Relaxed structures from a DFT study of Ru substituting for Rh at the Σ3 (112)[1-10] symmetric tilt grain boundary in CsCl-type RhAl

They can include metastable forms and reference structures, such as a clean host or a free molecule. Learned potentials proposed many of the starting structures, and made any amorphous part.

A periodic cell (Al96Rh95Ru), relaxed in r2SCAN with the first 24 atoms held:
192
Lattice="8.4246 5.159 0 -8.4246 5.159 0 0 0 29.5467" pbc="T T T"
Rh -2.107 2.631 0
Rh 2.106 2.631 0
Al -6.319 5.204 0
Al -2.106 5.204 0
Al 2.106 5.204 0
Al 6.318 5.204 0
Rh -2.106 7.79 0
Rh 2.106 7.79 0
Al 0 1.769 1.339
Al -4.212 6.928 1.339
Al 0 6.928 1.339
Al 4.212 6.928 1.339
Rh -4.213 4.329 1.374
Rh 0 4.329 1.374
Rh 4.213 4.329 1.374
Rh 0 9.488 1.374
Al 0 1.769 28.207
Rh -4.213 4.329 28.173
Rh 0 4.329 28.173
Rh 4.213 4.329 28.173
Al -4.212 6.928 28.207
Al 0 6.928 28.207
Al 4.212 6.928 28.207
Rh 0 9.488 28.173
Al -2.106 3.46 2.482
Al 2.107 3.46 2.482
Rh -6.318 6.053 2.51
Rh -2.106 6.053 2.511
Rh 2.107 6.053 2.51
Rh 6.319 6.053 2.51
Al -2.106 8.619 2.482
Al 2.106 8.619 2.482
Al 0.001 0.016 3.727
Al -4.211 5.175 3.728
Al 0.001 5.175 3.728
Al 4.214 5.175 3.727
Rh -4.211 2.59 3.775
Rh 0.001 2.59 3.775
Rh 4.213 2.59 3.776
Rh 0.001 7.749 3.776
Al -2.105 1.725 4.945
Al 2.108 1.725 4.946
Al -2.104 6.885 4.949
Al 2.108 6.883 4.946
Rh -6.317 4.309 4.955
Rh -2.104 4.309 4.956
Rh 2.108 4.309 4.955
Rh 6.32 4.309 4.956
Rh 0.002 0.858 6.174
Al -4.21 3.445 6.175
Al 0.003 3.445 6.175
Al 4.215 3.445 6.177
Rh -4.21 6.018 6.177
Rh 0.003 6.018 6.177
Rh 4.215 6.018 6.174
Al 0.002 8.603 6.177
Rh -2.103 2.579 7.385
Rh 2.108 2.576 7.386
Al -6.316 5.156 7.388
Al -2.103 5.158 7.388
Al 2.111 5.156 7.388
Al 6.322 5.157 7.389
Rh -2.103 7.738 7.392
Rh 2.111 7.735 7.386
Al 0.003 1.71 8.6
Rh -4.21 4.296 8.596
Rh 0.006 4.296 8.596
Rh 4.214 4.296 8.595
Al -4.21 6.869 8.601
Al 0.006 6.869 8.601
Al 4.217 6.868 8.6
Rh 0.006 9.455 8.595
Al -2.101 3.431 9.83
Al 2.111 3.43 9.829
Rh -6.32 6.003 9.819
Rh -2.102 6.003 9.815
Rh 2.117 6.003 9.819
Rh 6.323 6.014 9.807
Al -2.101 8.596 9.849
Al 2.11 8.589 9.83
Rh 0.007 2.57 10.998
Al -4.208 5.142 11.046
Al 0.006 5.142 11.046
Rh -4.218 7.716 10.994
Rh 0.017 7.716 10.994
Rh 4.216 7.729 10.998
Al 4.234 5.137 11.057
Al -0.011 10.296 11.057
Al -2.1 1.684 12.293
Al 2.116 1.702 12.29
Rh -6.311 4.269 12.264
Rh -2.1 4.266 12.261
Rh 2.11 4.268 12.263
Ru 6.324 4.273 12.264
Al -2.1 6.876 12.288
Al 2.109 6.861 12.29
Rh 0.023 0.847 13.411
Al -4.206 3.395 13.431
Al 0.006 3.395 13.431
Al 4.233 3.4 13.423
Rh -4.205 5.988 13.404
Rh 0.007 5.988 13.404
Rh 4.203 6.006 13.411
Al -0.008 8.559 13.423
Al 6.327 5.111 14.745
Rh -2.098 2.536 14.777
Rh 2.118 2.533 14.773
Al -6.307 5.119 14.771
Al -2.097 5.116 14.77
Al 2.112 5.119 14.771
Rh -2.098 7.68 14.779
Rh 2.11 7.692 14.773
Rh 0.007 0.836 16.145
Al -4.207 3.395 16.109
Al 0.007 3.394 16.11
Al 4.222 3.395 16.107
Rh -4.203 5.994 16.148
Rh 0.005 5.994 16.147
Rh 4.22 5.995 16.145
Al 0.002 8.554 16.107
Al -2.1 1.703 17.251
Al 2.112 1.704 17.251
Rh -6.314 4.27 17.282
Rh -2.101 4.269 17.285
Rh 2.113 4.27 17.282
Rh 6.324 4.272 17.282
Al -2.1 6.863 17.258
Al 2.113 6.862 17.252
Rh 0.006 2.572 18.548
Al -4.208 5.145 18.499
Al 0.005 5.145 18.499
Al 4.218 5.146 18.498
Rh -4.208 7.731 18.547
Rh 0.006 7.731 18.547
Rh 4.218 7.731 18.548
Al 0.004 10.305 18.498
Al -2.102 3.436 19.717
Al 2.11 3.437 19.717
Rh -6.314 6.011 19.726
Rh -2.102 6.012 19.727
Rh 2.111 6.011 19.726
Rh 6.323 6.012 19.727
Al -2.102 8.596 19.715
Al 2.111 8.595 19.717
Al 0.004 1.716 20.947
Rh -4.209 4.302 20.949
Rh 0.004 4.302 20.949
Rh 4.216 4.302 20.948
Al -4.208 6.875 20.947
Al 0.004 6.875 20.947
Al 4.216 6.875 20.947
Rh 0.004 9.461 20.948
Rh -2.103 2.582 22.16
Rh 2.109 2.582 22.159
Al -6.315 5.161 22.159
Al -2.103 5.162 22.159
Al 2.109 5.161 22.159
Al 6.321 5.161 22.159
Rh -2.103 7.741 22.159
Rh 2.109 7.741 22.159
Rh 0.002 0.862 23.37
Al -4.21 3.448 23.371
Al 0.002 3.448 23.371
Al 4.215 3.448 23.371
Rh -4.21 6.021 23.37
Rh 0.002 6.021 23.37
Rh 4.215 6.021 23.37
Al 0.002 8.607 23.371
Al -2.104 1.727 24.601
Al 2.108 1.727 24.601
Rh -6.317 4.311 24.591
Rh -2.104 4.312 24.592
Rh 2.108 4.311 24.591
Rh 6.32 4.311 24.591
Al -2.104 6.886 24.601
Al 2.108 6.886 24.601
Al 0.001 0.018 25.819
Rh -4.211 2.592 25.771
Rh 0.001 2.592 25.771
Rh 4.213 2.592 25.771
Al -4.211 5.177 25.819
Al 0.001 5.177 25.819
Al 4.214 5.177 25.819
Rh 0.001 7.751 25.771
Rh -6.318 6.054 27.036
Rh -2.105 6.054 27.036
Rh 2.107 6.054 27.036
Rh 6.319 6.054 27.036
Al -2.106 3.461 27.066
Al 2.107 3.461 27.065
Al -2.105 8.62 27.065
Al 2.107 8.62 27.065

A periodic cell (Al96Rh95Ru), relaxed in r2SCAN with the first 24 atoms held:
192
Lattice="8.4246 5.159 0 -8.4246 5.159 0 0 0 29.5467" pbc="T T T"
Rh -2.107 2.631 0
Rh 2.106 2.631 0
Al -6.319 5.204 0
Al -2.106 5.204 0
Al 2.106 5.204 0
Al 6.318 5.204 0
Rh -2.106 7.79 0
Rh 2.106 7.79 0
Al 0 1.769 1.339
Al -4.212 6.928 1.339
Al 0 6.928 1.339
Al 4.212 6.928 1.339
Rh -4.213 4.329 1.374
Rh 0 4.329 1.374
Rh 4.213 4.329 1.374
Rh 0 9.488 1.374
Al 0 1.769 28.207
Rh -4.213 4.329 28.173
Rh 0 4.329 28.173
Rh 4.213 4.329 28.173
Al -4.212 6.928 28.207
Al 0 6.928 28.207
Al 4.212 6.928 28.207
Rh 0 9.488 28.173
Al -2.106 3.46 2.482
Al 2.107 3.46 2.482
Rh -6.318 6.054 2.511
Rh -2.106 6.053 2.511
Rh 2.107 6.054 2.511
Rh 6.319 6.054 2.511
Al -2.106 8.619 2.482
Al 2.107 8.619 2.482
Al 0.001 0.017 3.728
Al -4.211 5.176 3.728
Al 0.001 5.176 3.728
Al 4.214 5.176 3.728
Rh -4.212 2.591 3.776
Rh 0.001 2.591 3.776
Rh 4.213 2.591 3.776
Rh 0.001 7.75 3.776
Al -2.105 1.726 4.946
Al 2.108 1.726 4.946
Al -2.105 6.885 4.946
Al 2.108 6.885 4.946
Rh -6.317 4.31 4.956
Rh -2.105 4.31 4.957
Rh 2.108 4.31 4.956
Rh 6.32 4.31 4.956
Rh 0.002 0.86 6.177
Al -4.21 3.446 6.176
Al 0.002 3.446 6.176
Al 4.215 3.446 6.176
Rh -4.21 6.019 6.177
Rh 0.002 6.019 6.177
Rh 4.215 6.019 6.177
Al 0.002 8.605 6.176
Rh -2.103 2.579 7.389
Rh 2.109 2.58 7.388
Al -6.316 5.159 7.389
Al -2.103 5.16 7.389
Al 2.109 5.159 7.389
Al 6.321 5.159 7.389
Rh -2.103 7.739 7.388
Rh 2.109 7.739 7.388
Al 0.004 1.713 8.6
Rh -4.208 4.3 8.599
Rh 0.004 4.3 8.598
Rh 4.216 4.299 8.599
Al -4.208 6.872 8.601
Al 0.004 6.872 8.601
Al 4.216 6.872 8.6
Rh 0.004 9.458 8.599
Al -2.101 3.434 9.829
Al 2.111 3.434 9.832
Rh -6.314 6.008 9.82
Rh -2.101 6.011 9.823
Rh 2.111 6.008 9.82
Rh 6.323 6.008 9.82
Al -2.101 8.592 9.832
Al 2.11 8.593 9.832
Rh 0.007 2.569 10.998
Al -4.21 5.142 11.049
Al 0.007 5.142 11.049
Al 4.217 5.143 11.05
Rh -4.209 7.727 11.002
Rh 0.008 7.727 11.002
Rh 4.216 7.728 10.998
Al 0.005 10.302 11.05
Al -2.1 1.703 12.294
Al 2.113 1.701 12.296
Rh -6.317 4.266 12.268
Rh -2.1 4.264 12.259
Rh 2.116 4.266 12.267
Rh 6.324 4.277 12.258
Al -2.1 6.864 12.298
Al 2.112 6.86 12.296
Rh 0.008 0.839 13.402
Al -4.205 3.395 13.434
Al 0.006 3.395 13.434
Al 4.228 3.392 13.447
Rh -4.205 5.989 13.4
Rh 0.008 5.989 13.4
Rh 4.22 5.998 13.402
Al -0.004 8.551 13.447
Rh -2.097 2.529 14.774
Rh 2.104 2.53 14.774
Al -6.308 5.117 14.773
Al -2.097 5.12 14.774
Al 2.113 5.117 14.773
Al 6.328 5.095 14.773
Ru -2.098 7.674 14.774
Rh 2.126 7.689 14.774
Rh 0.007 0.84 16.145
Al -4.205 3.396 16.113
Al 0.006 3.396 16.113
Al 4.228 3.393 16.1
Rh -4.206 5.99 16.147
Rh 0.008 5.99 16.147
Rh 4.219 5.999 16.145
Al -0.004 8.552 16.1
Al -2.1 6.865 17.249
Al -2.1 1.703 17.253
Al 2.113 1.701 17.251
Rh -6.317 4.267 17.279
Rh -2.101 4.265 17.288
Rh 2.116 4.267 17.28
Rh 6.324 4.277 17.289
Al 2.112 6.86 17.251
Rh 0.007 2.57 18.549
Al -4.21 5.143 18.498
Al 0.008 5.143 18.498
Al 4.217 5.144 18.497
Rh -4.209 7.728 18.546
Rh 0.008 7.728 18.546
Rh 4.216 7.729 18.55
Al 0.005 10.303 18.497
Al -2.102 3.435 19.718
Al 2.111 3.435 19.716
Rh -6.314 6.009 19.727
Rh -2.101 6.011 19.724
Rh 2.111 6.009 19.727
Rh 6.323 6.009 19.727
Al -2.102 8.593 19.715
Al 2.11 8.594 19.715
Al 0.004 1.714 20.947
Rh -4.208 4.301 20.948
Rh 0.004 4.301 20.948
Rh 4.216 4.3 20.948
Al -4.208 6.873 20.946
Al 0.004 6.873 20.946
Al 4.216 6.872 20.947
Rh 0.003 9.459 20.948
Rh -2.103 2.579 22.158
Rh 2.109 2.58 22.159
Al -6.316 5.16 22.158
Al -2.103 5.16 22.158
Al 2.109 5.16 22.158
Al 6.321 5.159 22.158
Rh -2.103 7.739 22.158
Rh 2.109 7.739 22.159
Rh 0.002 0.86 23.37
Al -4.21 3.447 23.37
Al 0.002 3.447 23.37
Al 4.215 3.447 23.37
Rh -4.21 6.019 23.37
Rh 0.003 6.02 23.37
Rh 4.215 6.019 23.37
Al 0.002 8.606 23.37
Al -2.104 1.726 24.601
Al 2.108 1.726 24.601
Rh -6.317 4.31 24.591
Rh -2.104 4.31 24.59
Rh 2.108 4.311 24.591
Rh 6.32 4.31 24.591
Al -2.104 6.885 24.6
Al 2.108 6.885 24.601
Al 0.001 0.017 25.819
Rh -4.212 2.591 25.77
Rh 0.001 2.591 25.77
Rh 4.213 2.591 25.77
Al -4.211 5.176 25.819
Al 0.001 5.176 25.819
Al 4.214 5.176 25.819
Rh 0.001 7.75 25.77
Rh -6.318 6.054 27.036
Rh -2.105 6.054 27.035
Rh 2.107 6.054 27.036
Rh 6.319 6.054 27.036
Al -2.106 3.461 27.065
Al 2.107 3.461 27.065
Al -2.106 8.62 27.065
Al 2.107 8.62 27.065

A periodic cell (Al96Rh95Ru), relaxed in r2SCAN with the first 24 atoms held:
192
Lattice="8.4246 5.159 0 -8.4246 5.159 0 0 0 29.5467" pbc="T T T"
Rh -2.107 2.631 0
Rh 2.106 2.631 0
Al -6.319 5.204 0
Al -2.106 5.204 0
Al 2.106 5.204 0
Al 6.318 5.204 0
Rh -2.106 7.79 0
Rh 2.106 7.79 0
Al 0 1.769 1.339
Al -4.212 6.928 1.339
Al 0 6.928 1.339
Al 4.212 6.928 1.339
Rh -4.213 4.329 1.374
Rh 0 4.329 1.374
Rh 4.213 4.329 1.374
Rh 0 9.488 1.374
Al 0 1.769 28.207
Rh -4.213 4.329 28.173
Rh 0 4.329 28.173
Rh 4.213 4.329 28.173
Al -4.212 6.928 28.207
Al 0 6.928 28.207
Al 4.212 6.928 28.207
Rh 0 9.488 28.173
Al -2.106 3.459 2.482
Al 2.107 3.459 2.481
Rh -6.318 6.052 2.511
Rh -2.106 6.052 2.51
Rh 2.107 6.053 2.51
Rh 6.319 6.053 2.51
Al -2.106 8.618 2.482
Al 2.107 8.618 2.482
Al 0.001 0.015 3.728
Al -4.211 5.174 3.728
Al 0.001 5.174 3.727
Al 4.213 5.174 3.728
Rh -4.212 2.588 3.777
Rh 0 2.588 3.775
Rh 4.213 2.588 3.776
Rh 0.001 7.747 3.776
Al -2.105 1.723 4.946
Al 2.107 1.723 4.946
Al -2.105 6.882 4.946
Al 2.107 6.882 4.946
Rh -6.317 4.307 4.956
Rh -2.105 4.307 4.956
Rh 2.107 4.307 4.955
Rh 6.32 4.307 4.955
Rh 0.002 0.856 6.176
Al -4.21 3.443 6.178
Al 0.002 3.442 6.175
Al 4.214 3.442 6.176
Rh -4.21 6.015 6.177
Rh 0.002 6.015 6.176
Rh 4.214 6.014 6.178
Al 0.002 8.601 6.176
Rh -2.103 2.575 7.388
Rh 2.109 2.575 7.386
Al -6.316 5.154 7.389
Al -2.104 5.154 7.389
Al 2.109 5.154 7.388
Al 6.321 5.154 7.388
Rh -2.104 7.734 7.386
Rh 2.109 7.734 7.388
Al 0.005 1.706 8.6
Rh -4.209 4.295 8.603
Rh 0.005 4.292 8.597
Rh 4.216 4.293 8.599
Al -4.209 6.865 8.601
Al 0.002 6.865 8.6
Al 4.216 6.866 8.599
Rh 0.002 9.451 8.597
Al -2.1 3.427 9.831
Al 2.112 3.426 9.831
Rh -6.316 6.002 9.816
Rh -2.1 6.002 9.816
Rh 2.109 6.002 9.817
Rh 6.324 6.002 9.817
Al -2.103 8.585 9.831
Al 2.108 8.586 9.831
Rh 0.01 2.559 11.001
Al 0.004 5.135 11.047
Al 4.217 5.135 11.048
Rh -4.207 7.719 10.995
Rh 0.001 7.718 11.001
Rh 4.217 7.718 10.995
Al 0.005 10.294 11.047
Al -4.208 5.139 11.066
Al -2.1 1.695 12.291
Al 2.127 1.688 12.302
Rh -6.323 4.255 12.258
Rh -2.091 4.254 12.258
Rh 2.11 4.264 12.263
Rh 6.325 4.263 12.263
Al -2.116 6.847 12.302
Al 2.112 6.854 12.292
Rh 0.005 0.827 13.402
Al -4.207 3.399 13.422
Al 0.009 3.384 13.434
Al 4.218 3.379 13.428
Ru -4.206 5.98 13.437
Rh 0.008 5.987 13.402
Rh 4.219 5.989 13.4
Al 0.001 8.543 13.434
Rh -2.096 2.525 14.774
Rh 2.118 2.534 14.786
Al -6.308 5.117 14.761
Al -2.1 5.117 14.761
Al 2.114 5.116 14.772
Al 6.327 5.116 14.772
Rh -2.103 7.692 14.786
Rh 2.112 7.684 14.774
Rh 0.01 0.841 16.147
Al -4.207 3.407 16.098
Al 0 3.403 16.112
Al 4.218 3.408 16.109
Rh -4.206 6.008 16.142
Rh 0.004 6 16.147
Rh 4.219 6.001 16.146
Al 0.011 8.561 16.113
Al -2.101 1.709 17.252
Al 2.112 1.71 17.255
Rh -6.309 4.277 17.281
Rh -2.105 4.277 17.281
Rh 2.109 4.276 17.284
Rh 6.326 4.276 17.284
Al -2.101 6.869 17.255
Al 2.112 6.868 17.252
Rh -4.207 2.578 18.544
Rh 0.004 2.576 18.547
Al -4.208 5.15 18.501
Al 0.003 5.15 18.499
Al 4.217 5.151 18.498
Rh -4.207 7.733 18.547
Rh 0.006 7.735 18.548
Al 0.005 10.309 18.499
Al -2.103 3.44 19.716
Al 2.11 3.44 19.717
Rh -6.315 6.015 19.728
Rh -2.101 6.015 19.728
Rh 2.11 6.015 19.726
Rh 6.322 6.015 19.726
Al -2.102 8.599 19.717
Al 2.111 8.599 19.716
Al 0.003 1.718 20.948
Rh -4.209 4.305 20.949
Rh 0.003 4.305 20.948
Rh 4.215 4.305 20.947
Al -4.209 6.878 20.948
Al 0.004 6.877 20.948
Al 4.216 6.878 20.945
Rh 0.004 9.464 20.948
Rh -2.104 2.584 22.158
Rh 2.108 2.584 22.159
Al -6.316 5.164 22.159
Al -2.103 5.164 22.159
Al 2.109 5.164 22.159
Al 6.321 5.164 22.158
Rh -2.103 7.743 22.159
Rh 2.109 7.743 22.159
Rh 0.002 0.863 23.37
Al -4.21 3.45 23.371
Al 0.002 3.45 23.371
Al 4.214 3.45 23.371
Rh -4.21 6.023 23.37
Rh 0.002 6.022 23.37
Rh 4.215 6.022 23.369
Al 0.002 8.609 23.371
Al -2.105 1.729 24.601
Al 2.107 1.729 24.601
Rh -6.317 4.313 24.591
Rh -2.105 4.313 24.591
Rh 2.108 4.313 24.591
Rh 6.32 4.313 24.591
Al -2.105 6.888 24.601
Al 2.108 6.888 24.601
Al 0.001 0.019 25.819
Rh -4.212 2.593 25.77
Rh 0 2.593 25.771
Rh 4.213 2.593 25.771
Al -4.211 5.178 25.819
Al 0.001 5.178 25.82
Al 4.214 5.178 25.819
Rh 0.001 7.752 25.771
Rh -6.318 6.055 27.036
Rh -2.106 6.055 27.036
Rh 2.107 6.055 27.036
Rh 6.319 6.055 27.036
Al -2.106 3.461 27.065
Al 2.107 3.462 27.065
Al -2.106 8.621 27.065
Al 2.107 8.62 27.065
